Relaxed crystal structures

SrGaAs (Pnma), relaxed in r2SCAN:
{"group": "Pnma", "cell": {"a": 7.526, "b": 4.668, "c": 8.893}, "sites": [["Sr", "4c", 0.1276, 0.25, 0.1647], ["Ga", "4c", 0.4909, 0.25, 0.9294], ["As", "4c", 0.1614, 0.25, 0.8196]]}

SrGaAs (Pnma), relaxed in r2SCAN:
{"group": "Pnma", "cell": {"a": 9.702, "b": 4.07, "c": 7.909}, "sites": [["Sr", "4c", 0.0223, 0.25, 0.7365], ["Ga", "4c", 0.1782, 0.25, 0.0732], ["As", "4c", 0.2109, 0.25, 0.4132]]}

MgGa2SiAs4 (I-42m), relaxed in r2SCAN:
{"group": "I-42m", "cell": {"a": 5.769, "c": 11.111}, "sites": [["Mg", "2a", 0, 0, 0], ["Ga", "4d", 0, 0.5, 0.25], ["Si", "2b", 0, 0, 0.5], ["As", "8i", 0.2341, 0.2341, 0.3751]]}
